Relaxed structures: amorphous SiO2/HfO2 with an oxide layer of 75% Te and 25% Nb

Each slab has the added oxide between SiO2 below and HfO2 above. Learned potentials melted, quenched and relaxed it. DFT then relaxed only its middle, for up to 12 steps.

A slab (Hf24Nb2O113Si24Te6), relaxed in r2SCAN:
169
Lattice="10.5 0 0 0 10.5 0 0 0 30" pbc="T T F"
O 4.412 6.795 5.235
O 7.144 5.593 5.336
O 6.762 8.245 5.375
O 9.366 8.758 5.383
O 7.743 0.365 5.569
O 1.712 7.989 5.565
O 9.973 4.476 5.818
O 1.966 5.513 5.771
Si 6.051 6.814 5.75
Si 2.872 6.86 5.956
Si 7.913 9.271 5.964
O 7.751 3.126 6.114
Si 8.308 4.665 6.14
O 5.55 1.588 6.245
Si 0.274 8.526 6.203
Si 7.18 1.645 6.444
Si 0.908 4.649 6.677
O 0.64 10.018 6.694
O 3.124 0.401 6.796
O 1.903 3.441 7.2
Si 4.538 0.977 7.363
O 5.881 6.712 7.362
O 10.245 7.582 7.403
O 8.402 5.485 7.537
O 3.268 7.054 7.534
O 7.734 9.245 7.613
Si 1.796 0.036 7.665
O 4.245 4.676 7.738
O 7.498 1.3 8.022
O 0.429 5.288 8.11
Si 4.544 6.226 8.12
Si 3.195 3.532 8.212
Si 9.655 6.299 8.188
O 5.365 10.351 8.213
O 4.045 2.17 8.321
O 1.057 1.199 8.56
Si 6.973 10.341 8.571
O 2.264 9.379 8.711
O 4.326 7.156 9.531
O 9.143 6.679 9.628
O 2.768 4.076 9.672
Si 3.094 8.347 9.802
O 7.286 9.918 10.039
Si 0.829 1.269 10.207
O 9.826 1.865 10.34
O 1.931 7.524 10.599
O 7.327 2.514 10.653
O 3.759 9.38 10.9
O 2.036 2.072 10.982
O 4.723 2.864 10.975
Si 3.146 3.262 11.027
Te 6.315 4.066 11.099
O 0.702 10.411 11.096
Si 8.995 6.626 11.234
Si 8.631 1.869 11.425
Si 7.67 9.409 11.51
O 8.756 8.222 11.594
O 7.893 5.548 11.71
O 10.463 6.242 11.813
Si 1.248 7.183 12.038
O 8.219 0.379 12.101
O 6.343 8.686 12.07
O 3.071 4.207 12.332
O 4.872 6.3 12.432
O 9.032 2.964 12.527
Si 3.866 9.849 12.456
O 4.955 0.527 12.719
Si 0.909 10.085 12.693
O 0.756 8.492 12.839
O 6.39 3.754 12.953
O 2.463 10.427 13.024
Si 3.576 5.539 13.105
O 2.288 6.496 13.065
Si 5.584 7.669 13.096
O 4.265 8.596 13.447
O 10.435 0.322 13.747
Nb 8.146 3.911 13.952
O 9.13 5.415 14.333
O 6.524 7.253 14.286
Te 5.384 1.399 14.426
O 3.955 5.171 14.638
O 6.768 0.223 14.911
Nb 8.855 0.203 14.95
O 8.363 2.427 14.957
O 8.717 8.791 14.954
O 3.982 0.632 15.436
O 6.931 4.966 15.489
Hf 8.178 6.908 15.464
Te 3.252 9.418 16.077
O 5.073 3.064 16.181
Te 5.142 4.872 16.159
Te 1.005 5.777 16.343
O 9.356 0.374 16.569
O 4.891 8.761 16.583
O 9.746 6.388 16.702
O 7.068 7.447 17.167
O 1.395 4.234 17.32
O 1.834 7.169 17.336
Te 6.745 9.279 17.641
O 2.629 10.16 17.64
O 8.156 8.794 18.959
O 2.909 2.089 19.148
O 5.62 8.706 19.062
O 0.369 1.994 19.168
O 5.784 2.243 19.191
O 8.168 5.425 19.23
O 5.652 5.479 19.236
Hf 1.683 0.415 19.312
O 2.893 5.492 19.268
O 0.391 5.564 19.279
O 0.654 9.036 19.298
Hf 1.766 3.776 19.437
Hf 1.642 7.164 19.459
Hf 7.098 7.068 19.589
Hf 6.835 3.822 19.655
O 3.288 0.032 20.48
Hf 4.417 1.942 20.615
O 3.293 7.535 20.609
O 8.622 0.282 20.668
O 8.501 3.493 20.725
Hf 4.272 5.555 20.743
Hf 9.626 9.072 20.683
Hf 9.715 1.877 20.818
Hf 9.622 5.439 20.752
Hf 4.637 9.107 20.844
O 3.31 3.735 20.934
O 8.542 7.276 20.957
O 0.644 0.296 21.204
O 0.55 3.787 21.177
O 0.536 7.213 21.216
O 5.81 7.243 21.218
O 5.674 0.293 21.279
O 5.784 3.863 21.28
O 4.623 2.021 22.892
O 9.877 2.019 22.867
O 4.622 5.52 22.89
O 9.876 5.518 22.867
O 4.622 9.019 22.891
O 9.876 9.019 22.867
O 1.905 2.013 23.077
O 7.15 2.022 23.075
O 1.904 5.515 23.074
O 7.149 5.519 23.076
O 1.905 9.015 23.077
O 7.147 9.02 23.078
Hf 0.791 0.264 23.355
Hf 6.035 0.271 23.372
Hf 0.79 3.764 23.352
Hf 6.035 3.77 23.373
Hf 0.79 7.265 23.353
Hf 6.035 7.269 23.373
Hf 3.37 2.013 24.474
Hf 8.627 2.019 24.455
Hf 3.369 5.514 24.472
Hf 8.627 5.518 24.455
Hf 3.371 9.014 24.474
Hf 8.626 9.018 24.455
O 4.665 0.268 24.847
O 9.918 0.269 24.823
O 4.666 3.768 24.849
O 9.921 3.766 24.823
O 4.666 7.265 24.848
O 9.92 7.269 24.822
O 2.222 0.264 24.895
O 7.479 0.272 24.89
O 2.223 3.764 24.89
O 7.481 3.771 24.891
O 2.222 7.263 24.891
O 7.481 7.269 24.889

A slab (Hf24Nb2O113Si24Te6), relaxed in r2SCAN:
169
Lattice="10.5 0 0 0 10.5 0 0 0 30" pbc="T T F"
O 4.008 6.889 5.254
O 0.987 2.714 5.392
O 1.86 5.415 5.38
O 1.375 8.033 5.438
O 0.278 0.039 5.585
O 5.607 4.732 5.624
O 6.736 7.254 5.639
O 9.162 8.438 5.792
Si 5.41 6.345 5.948
Si 2.464 6.873 5.851
O 5.872 1.86 5.975
Si 0.933 4.253 6.014
O 9.908 4.815 6.119
Si 0.179 8.973 6.091
Si 1.073 1.298 6.244
O 6.916 9.828 6.238
Si 6.163 3.413 6.441
Si 7.649 8.38 6.43
O 2.594 0.757 6.465
O 7.766 3.491 6.46
Si 6.219 0.589 6.972
Si 8.824 4.387 7.26
O 1.383 4.031 7.543
O 5.21 6.527 7.547
O 2.664 7.051 7.471
O 4.829 0.07 7.668
O 0.377 8.959 7.689
O 0.527 1.597 7.774
Si 3.307 0.58 7.92
O 5.564 3.476 7.942
O 8.032 5.595 7.94
O 7.77 8.082 8.04
O 7.292 1.156 8.084
Si 3.836 6.4 8.398
O 3.392 2.081 8.542
Si 0.557 3.048 8.522
O 9.531 3.603 8.5
O 3.46 4.846 8.52
Si 4.21 3.451 8.806
O 9.358 0.041 8.884
O 2.446 10.055 8.882
Si 7.848 6.794 9.004
Si 1.023 9.322 9.107
Si 8.06 0.828 9.477
O 3.975 7.175 9.778
O 6.539 6.691 9.943
O 10.376 10.259 9.894
O 1.126 3.183 10.009
O 9.059 6.769 10.102
O 1.256 8.037 10.089
O 8.457 2.108 10.35
O 4.42 3.334 10.415
O 7.287 10.365 10.477
Si 5.276 7.329 10.711
O 5.44 8.878 11.088
O 8.314 4.514 11.283
Si 9.201 5.843 11.437
Si 0.935 3.817 11.496
O 0.288 5.351 11.516
Si 8.68 2.983 11.671
Si 3.798 2.872 11.844
Si 6.546 9.838 11.794
Te 1.126 8.059 12.02
O 3.407 1.308 12.083
O 5.074 6.437 12.06
O 1.868 9.757 12.066
O 10.235 2.944 12.178
O 2.414 3.738 12.16
O 2.585 7.005 12.438
O 6.017 0.6 12.664
O 7.547 8.957 12.707
O 5.061 3.096 12.839
O 8.731 6.636 12.775
O 7.727 2.536 12.867
Si 6.242 2.085 13.326
O 4.384 9.003 13.367
Nb 3.096 10.492 13.48
Te 4.346 7.099 13.69
Si 7.822 7.678 13.681
O 1.52 1.211 14.136
O 6.371 7.068 14.157
O 2.001 9.102 14.658
O 6.252 2.146 14.921
O 3.992 0.652 14.95
O 4.737 5.149 14.978
O 8.634 8.065 15.025
Te 1.261 1.836 15.845
Te 6.299 5.297 15.899
Hf 4.892 1.93 16.345
O 2.896 2.595 16.265
Te 7.501 9.389 16.265
Te 2.465 8.905 16.494
O 1.341 0.141 16.851
O 1.257 7.544 16.877
O 5.822 0.332 17.027
O 5.751 3.779 17.041
O 5.849 6.82 17.005
O 7.428 8.758 18.241
O 2.24 9.139 18.645
O 4.676 1.964 18.665
O 2.022 5.347 18.748
O 7.259 5.433 18.744
O 1.977 2.02 18.809
O 7.192 1.989 18.831
O 10.029 1.973 18.789
O 10.047 5.437 18.762
O 10.199 8.96 18.813
Hf 0.835 7.11 18.903
O 4.974 8.832 18.895
Hf 6.037 0.247 19.012
O 4.803 5.51 18.953
Nb 6.005 7.097 18.993
Hf 0.862 0.247 19.108
Hf 6.088 3.722 19.133
Hf 0.841 3.711 19.215
Hf 8.777 8.921 20.212
O 7.579 0.055 20.331
Hf 8.648 1.928 20.255
Hf 3.393 1.965 20.294
Hf 3.355 5.474 20.32
Hf 8.67 5.47 20.251
O 7.456 7.298 20.325
Hf 3.474 8.96 20.299
O 2.251 7.259 20.387
O 2.268 0.199 20.579
O 7.572 3.725 20.563
O 4.79 0.247 20.689
O 10.054 0.205 20.73
O 4.784 3.639 20.731
O 2.255 3.705 20.666
O 4.786 7.194 20.75
O 10.022 7.174 20.694
O 10.048 3.721 20.754
O 3.643 1.945 22.413
O 8.894 1.948 22.402
O 3.643 5.444 22.413
O 8.897 5.45 22.399
O 3.64 8.952 22.414
O 8.893 8.959 22.399
O 0.925 1.949 22.605
O 6.171 1.946 22.607
O 0.926 5.447 22.601
O 6.171 5.449 22.6
O 6.169 8.949 22.601
O 0.923 8.951 22.606
Hf 5.055 0.198 22.897
Hf 10.309 0.201 22.887
Hf 5.058 3.697 22.894
Hf 10.311 3.697 22.884
Hf 5.057 7.198 22.894
Hf 10.313 7.198 22.883
Hf 2.395 1.946 23.999
Hf 7.649 1.947 23.99
Hf 2.394 5.444 23.997
Hf 7.648 5.449 23.984
Hf 2.393 8.948 24
Hf 7.646 8.95 23.986
O 1.247 0.199 24.421
O 3.691 0.197 24.375
O 6.501 0.196 24.419
O 8.943 0.201 24.362
O 1.247 3.698 24.421
O 3.691 3.694 24.37
O 6.502 3.702 24.415
O 8.942 3.7 24.355
O 1.25 7.196 24.415
O 3.692 7.197 24.37
O 6.503 7.2 24.413
O 8.944 7.201 24.352

A slab (Hf24Nb2O113Si24Te6), relaxed in r2SCAN:
169
Lattice="10.5 0 0 0 10.5 0 0 0 30" pbc="T T F"
O 7.545 0.778 5.189
O 10.329 0.141 5.305
O 1.851 8.677 5.417
O 4.796 1.503 5.533
O 2.401 5.958 5.635
O 2.276 0.732 5.683
O 6.737 3.185 5.701
Si 8.825 0.057 5.917
Si 6.364 1.635 5.946
O 4.416 7.71 5.918
O 8.548 8.969 5.912
Si 1.202 10.078 6.01
O 6.147 5.694 6.112
Si 2.773 7.508 6.07
O 2.776 3.269 6.193
Si 3.366 1.736 6.3
O 0.393 4.509 6.649
Si 2.027 4.667 6.602
Si 6.69 4.343 6.813
O 9.346 6.672 6.853
Si 5.548 6.995 6.874
Si 8.456 7.984 7.178
O 8.913 0.657 7.449
O 8.212 4.478 7.356
O 6.854 7.806 7.386
O 6.475 1.238 7.528
Si 9.656 5.201 7.464
O 0.888 9.844 7.601
O 2.497 7.604 7.669
O 3.584 1.217 7.815
O 5.593 3.934 7.955
O 2.55 5.073 8.091
O 4.798 6.534 8.234
Si 7.773 1.135 8.511
O 9.142 8.653 8.482
Si 3.217 6.475 8.58
Si 0.05 9.358 8.903
O 10.115 5.268 9.012
O 8.243 2.535 9.182
Si 3.93 1.065 9.363
Si 5.302 3.69 9.535
O 7.41 0.206 9.788
O 5.136 2.086 9.757
O 0.833 8.265 9.823
O 10.288 0.086 9.946
O 4.385 10.098 9.928
O 3.077 6.822 10.113
O 2.569 1.446 10.161
O 3.937 4.256 10.174
O 6.612 4.315 10.28
Si 7.86 3.31 10.566
Si 10.361 5.041 10.591
O 1.362 4.504 10.895
O 9.189 4.039 11.12
Si 7.322 0.628 11.374
Si 2.889 4.284 11.43
O 10.182 6.451 11.363
Si 0.548 7.814 11.369
Si 4.591 9.819 11.537
Si 10.214 0.043 11.585
O 7.192 2.239 11.581
Si 3.296 7.072 11.686
Si 2.429 1.392 11.785
O 4.43 8.226 11.895
O 6.084 10.286 11.991
O 8.743 0.414 12.085
O 10.31 9.021 12.112
O 0.902 0.995 12.157
O 1.904 7.646 12.221
O 3.476 0.243 12.297
O 2.857 2.893 12.277
O 3.448 5.564 12.308
Te 7.224 4.49 14.293
O 8.04 9.099 14.71
O 5.587 4.056 14.852
Te 6.546 8.002 14.912
O 7.487 6.324 15.072
O 9.396 1.08 15.282
O 8.53 3.782 15.465
Te 2.774 5.055 15.88
O 4.046 6.467 15.871
Nb 9.583 9.7 16.016
O 1.165 5.977 16.054
O 0.752 9.069 16.128
Te 8.829 2.224 16.716
O 6.241 8.125 16.733
O 7.045 1.871 16.786
O 9.109 8.027 16.868
O 9.228 0.087 17.625
Hf 0.481 7.232 17.619
O 3.092 4.8 17.718
O 6.085 5.719 17.91
O 9.398 5.842 17.941
Nb 4.291 6.777 17.941
O 2.561 7.438 17.937
Hf 7.722 7.004 17.977
O 3.034 1.346 18.065
Te 5.753 0.984 18.489
O 4.848 8.064 19.134
O 0.257 8.565 19.236
Te 2.542 0.066 19.278
O 5.307 2.688 19.311
O 7.936 8.511 19.334
O 0.854 6.106 19.413
O 0.644 0.714 19.51
O 7.43 0.837 19.452
O 0.7 3.577 19.615
O 7.909 3.603 19.602
O 4.239 5.66 19.656
Hf 9.358 10.077 19.731
O 7.754 6.045 19.786
O 4.64 0.254 19.913
Hf 2.373 4.845 19.923
Hf 6.164 4.773 19.867
Hf 9.564 4.923 19.932
O 2.571 1.129 20.96
Hf 0.706 2.183 21.066
Hf 4.346 7.526 21.149
Hf 0.829 7.6 21.059
O 9.408 1.088 21.152
Hf 7.725 2.204 21.155
Hf 7.668 7.575 21.194
Hf 4.531 1.946 21.256
O 2.478 6.321 21.283
O 5.979 6.264 21.333
O 9.644 6.385 21.316
O 2.614 3.576 21.462
O 2.554 8.8 21.503
O 9.492 8.947 21.507
O 5.964 3.628 21.555
O 9.561 3.602 21.595
O 6.026 8.74 21.61
O 6.169 1.116 21.762
O 0.796 2.487 23.235
O 4.297 2.487 23.232
O 7.8 2.489 23.23
O 0.789 7.738 23.227
O 4.298 7.737 23.227
O 7.808 7.739 23.227
O 0.795 5.013 23.423
O 4.296 5.012 23.424
O 7.797 5.015 23.419
O 0.796 10.266 23.422
O 4.298 10.262 23.423
O 7.799 10.265 23.419
Hf 2.544 3.898 23.717
Hf 6.047 3.899 23.714
Hf 9.545 3.896 23.715
Hf 6.05 9.15 23.709
Hf 9.547 9.146 23.712
Hf 2.545 9.151 23.71
Hf 0.796 1.232 24.817
Hf 4.298 1.234 24.814
Hf 7.799 1.232 24.812
Hf 0.794 6.485 24.811
Hf 4.297 6.484 24.811
Hf 7.799 6.484 24.81
O 2.547 0.085 25.238
O 6.048 0.085 25.237
O 9.547 0.081 25.24
O 2.547 2.527 25.19
O 6.049 2.526 25.185
O 9.543 2.524 25.189
O 2.545 5.338 25.239
O 6.047 5.337 25.238
O 9.544 5.333 25.239
O 2.543 7.778 25.179
O 6.049 7.777 25.179
O 9.548 7.776 25.19

A slab (Hf24Nb2O113Si24Te6), relaxed in r2SCAN:
169
Lattice="10.5 0 0 0 10.5 0 0 0 30" pbc="T T F"
O 3.939 5.173 5.281
O 6.318 6.711 5.258
O 8.316 8.392 5.436
O 1.421 1.264 5.512
O 9.181 1.003 5.578
O 1.202 4.577 5.576
O 3.978 0.631 5.713
O 5.67 9.144 5.745
O 0.269 9.429 5.713
O 8.992 4.563 5.774
O 10.44 6.802 5.784
O 6.534 1.057 5.937
Si 5.37 5.598 5.95
Si 6.825 8.054 6.019
Si 0.126 0.5 6.095
O 6.305 4.277 6.106
Si 9.786 8.22 6.143
Si 2.709 4.539 6.169
Si 10.389 5.257 6.257
Si 5.329 0.082 6.387
Si 2.78 1.459 6.381
O 3.137 3.019 6.466
Si 7.97 1.132 6.659
Si 7.769 4.099 6.764
O 8.038 2.604 7.295
O 4.993 6.322 7.35
O 2.613 5.385 7.553
O 7.034 8.044 7.648
O 0.086 0.824 7.708
O 9.595 8.329 7.758
O 8.042 10.459 7.771
O 2.591 0.856 7.882
O 10.423 5.112 7.892
O 5.168 0.045 8.01
O 7.86 4.992 8.114
Si 8.206 8.943 8.337
Si 3.793 6.082 8.393
Si 1.27 0.757 8.809
Si 9.235 4.966 8.983
O 3.136 7.462 9.053
O 1.504 9.719 9.364
Si 4.952 0.324 9.558
O 4.311 5.162 9.602
O 9.382 3.602 9.87
O 8.196 8.89 9.933
O 4.274 1.733 10.024
O 1.189 1.804 10.004
Si 2.693 8.751 9.962
O 6.464 0.44 10.139
O 9.106 6.157 10.07
O 4.061 9.625 10.189
O 6.614 5.613 10.812
Si 5.071 5.221 11.023
Si 8.096 5.955 11.345
O 2.087 8.375 11.439
Si 9.17 3.258 11.453
Si 8.469 8.829 11.526
Si 6.943 0.903 11.61
Si 1.353 1.827 11.632
O 8.026 2.105 11.604
Si 4.365 2.289 11.558
O 5.013 3.747 11.662
O 10.03 8.988 11.815
O 4.341 6.25 12.023
O 2.826 2.376 12.078
O 0.079 2.733 12.098
O 8.021 7.377 12.103
O 1.319 0.324 12.177
O 8.672 4.653 12.162
O 7.648 10.065 12.239
O 5.509 1.34 12.325
Si 1.025 9.236 12.354
Nb 4.238 6.704 13.881
O 1.145 8.925 13.931
O 3.657 8.474 14.184
O 5.902 6.76 14.566
Te 5.459 9.794 14.564
O 4.011 0.46 14.906
O 3.375 5.476 14.888
O 7.901 8.324 14.932
O 1.328 0.918 15.093
O 6.986 0.486 15.2
Nb 2.315 9.949 15.18
Te 8.517 9.923 15.631
O 5.371 9.005 16.242
O 0.936 3.787 16.543
O 8.87 3.381 16.593
Hf 6.613 7.375 16.576
Te 9.778 4.97 16.745
Te 3.835 4.764 16.873
O 5.218 6.005 16.866
O 2.235 9.41 16.932
Te 0.491 2.018 17.053
O 8.016 6.042 17.141
O 7.945 9.214 17.255
O 2.494 5.925 17.438
O 2.295 1.805 17.556
O 9.77 4.963 18.715
O 6.616 7.651 18.759
O 4.295 4.589 18.892
Hf 2.844 9.373 18.921
O 9.163 0.427 19.019
O 6.654 0.614 19.036
O 0.229 2.392 18.965
O 3.985 7.696 19.036
O 3.96 0.612 19.076
Te 7.749 2.3 19.232
O 6.964 4.191 19.169
O 9.138 7.705 19.165
Hf 7.901 6.016 19.282
Hf 7.933 9.382 19.34
O 1.954 4.111 19.506
Hf 2.62 6.058 19.502
O 1.494 7.931 19.487
Hf 2.454 2.121 19.594
O 1.54 0.149 19.837
Hf 0.19 4.108 20.531
Hf 5.243 0.594 20.588
Hf 10.361 0.824 20.595
Hf 5.36 4.254 20.558
Hf 5.278 7.699 20.575
O 6.431 2.383 20.703
Hf 10.421 7.53 20.656
O 6.44 6.017 20.779
O 6.492 9.35 20.809
O 9.011 2.514 20.909
O 1.127 5.904 20.916
O 3.965 2.449 20.989
O 9.117 5.861 21.016
O 3.899 9.394 21.017
O 3.93 5.952 21.075
O 9.361 9.427 21.058
O 1.139 2.377 21.195
O 5.037 0.672 22.712
O 10.287 0.671 22.71
O 5.038 4.177 22.712
O 10.288 4.181 22.708
O 5.038 7.678 22.711
O 10.289 7.678 22.709
O 2.51 0.681 22.905
O 7.76 0.682 22.905
O 2.51 4.181 22.906
O 7.759 4.181 22.904
O 2.51 7.68 22.904
O 7.761 7.679 22.905
Hf 3.624 2.431 23.198
Hf 8.873 2.432 23.194
Hf 3.625 5.932 23.195
Hf 8.876 5.931 23.192
Hf 3.626 9.431 23.195
Hf 8.876 9.431 23.193
Hf 1.04 0.678 24.294
Hf 6.29 0.678 24.296
Hf 1.039 4.18 24.294
Hf 6.29 4.18 24.296
Hf 1.04 7.679 24.294
Hf 6.292 7.679 24.295
O 2.187 2.43 24.722
O 4.997 2.43 24.669
O 7.438 2.431 24.721
O 10.247 2.432 24.664
O 2.187 5.93 24.719
O 4.997 5.934 24.668
O 7.439 5.928 24.72
O 10.246 5.932 24.666
O 2.187 9.43 24.718
O 4.997 9.431 24.667
O 7.438 9.429 24.718
O 10.246 9.43 24.666

A slab (Hf24Nb2O113Si24Te6), relaxed in r2SCAN:
169
Lattice="10.5 0 0 0 10.5 0 0 0 30" pbc="T T F"
O 1.486 5.811 5.162
O 2.027 2.975 5.418
O 1.448 0.438 5.456
O 0.643 8.482 5.519
O 9.312 0.175 5.837
O 3.98 1.221 5.833
O 10.128 4.132 5.915
Si 1.259 4.335 5.876
O 6.756 0.891 5.999
Si 1.515 7.2 6.071
O 5.111 9.277 6.08
Si 0.287 9.986 6.078
Si 2.407 1.551 6.152
O 3.102 7.544 6.285
Si 5.26 0.381 6.404
Si 8.188 0.898 6.811
Si 4.492 8.036 6.963
O 8.543 2.497 7.138
O 7.865 5.227 7.092
Si 9.067 4.085 7.17
O 5.612 6.841 7.159
O 1.867 4.511 7.379
O 0.76 6.857 7.477
O 0.387 9.993 7.701
O 2.063 1.444 7.782
O 5.217 0.581 8.005
Si 6.961 6.324 7.957
O 8.077 10.421 8.156
Si 0.943 5.465 8.299
O 10.018 4.666 8.421
O 7.754 7.709 8.39
O 4.125 8.691 8.42
Si 0.948 0.635 8.703
O 10.297 1.764 9.084
Si 7.798 9.156 9.122
Si 4.861 9.972 9.113
O 6.542 5.532 9.287
O 7.933 3.24 9.584
O 1.824 5.553 9.668
O 6.299 9.422 9.723
O 5.277 3.46 10.13
O 9.09 9.068 10.1
O 1.123 10.284 10.066
Si 9.215 2.384 10.155
Si 6.743 4.202 10.191
O 3.973 0.07 10.318
Te 3.404 4.17 10.301
Si 0.006 9.322 10.843
O 8.533 1.188 11.018
O 0.755 7.901 11.074
O 10.07 3.308 11.176
O 3.982 5.523 11.333
Te 2.613 7.633 11.492
O 7.205 4.652 11.653
Si 3.736 0.133 11.949
O 10.171 10.035 12.247
O 2.91 1.473 12.347
O 2.788 9.357 12.367
Si 8.941 0.571 12.473
O 5.152 10.487 12.66
Si 10.177 3.254 12.798
O 1.253 3.366 13.143
O 2.327 6.743 13.059
Si 7.658 4.95 13.172
O 7.725 10.318 13.155
O 9.588 1.812 13.321
O 9.203 4.391 13.413
O 7.803 6.576 13.441
Si 2.464 2.385 13.662
Si 6.269 0.146 13.853
O 3.804 3.126 14.141
O 6.336 1.718 14.212
O 6.614 4.348 14.208
O 10.349 7.512 14.218
O 1.792 1.449 14.811
Te 1.853 7.332 15.023
O 1.464 5.459 15.083
Te 8.809 6.932 15.068
O 5.964 9.727 15.111
Nb 5.452 3.108 15.23
O 3.709 6.957 15.6
O 8.318 8.593 15.616
Te 0.281 0.684 15.714
O 9.827 2.277 16.335
O 4.855 4.568 16.308
O 4.665 1.822 16.394
O 7.161 3.126 16.728
O 8.024 0.526 16.815
Te 0.492 5.068 16.791
Hf 6.858 9.418 16.916
O 1.094 6.968 17.008
O 1.309 0.152 17.097
Si 8.336 2.071 17.105
O 1.67 3.713 17.148
Nb 4.622 6.245 17.087
O 6.149 7.413 17.224
O 5.233 10.166 17.833
Si 4.694 1.183 17.869
O 3.411 6.646 18.365
O 8.509 2.341 18.712
O 7.937 8.716 18.731
O 3.311 1.386 18.762
O 5.676 2.074 18.831
O 5.758 5.363 18.769
O 3.45 4.325 18.939
O 0.651 5.35 18.892
O 0.28 8.941 18.929
O 8.283 5.37 18.966
O 0.591 1.841 19.089
O 2.856 8.972 19.108
Hf 6.893 3.675 19.237
Hf 7.024 7 19.224
Hf 1.544 7.358 19.213
Hf 1.541 0.059 19.276
Hf 1.659 3.519 19.303
O 5.355 7.356 20.318
Hf 4.236 5.408 20.368
Hf 9.308 9 20.431
Hf 9.513 1.821 20.525
Hf 4.377 1.907 20.601
Hf 9.58 5.378 20.55
O 0.063 7.144 20.635
Hf 4.234 9.071 20.581
O 5.33 0.14 20.692
O 0.126 3.669 20.737
O 0.132 0.078 20.771
O 5.455 3.715 20.751
O 8.187 0.18 20.917
O 8.076 3.577 20.918
O 2.771 6.925 20.891
O 2.791 0.2 20.993
O 2.799 3.381 21.015
O 8.063 7.136 20.953
O 3.967 1.855 22.615
O 9.213 1.864 22.603
O 3.97 5.357 22.613
O 9.215 5.361 22.607
O 3.971 8.849 22.618
O 9.218 8.858 22.608
O 1.44 1.85 22.799
O 6.686 1.865 22.807
O 1.44 5.349 22.801
O 6.688 5.366 22.812
O 1.444 8.848 22.806
O 6.689 8.861 22.81
Hf 2.557 0.1 23.098
Hf 7.801 0.113 23.09
Hf 2.556 3.601 23.093
Hf 7.802 3.614 23.092
Hf 2.558 7.098 23.096
Hf 7.804 7.113 23.096
Hf 5.218 1.859 24.201
Hf 10.466 1.852 24.187
Hf 10.468 5.35 24.191
Hf 5.217 5.359 24.203
Hf 5.219 8.857 24.205
Hf 10.469 8.85 24.192
O 1.111 0.099 24.615
O 3.92 0.107 24.576
O 6.363 0.111 24.62
O 9.171 0.113 24.561
O 1.116 3.598 24.614
O 3.923 3.609 24.57
O 6.366 3.611 24.623
O 9.174 3.609 24.563
O 1.113 7.097 24.615
O 3.92 7.101 24.578
O 6.366 7.113 24.629
O 9.172 7.108 24.569
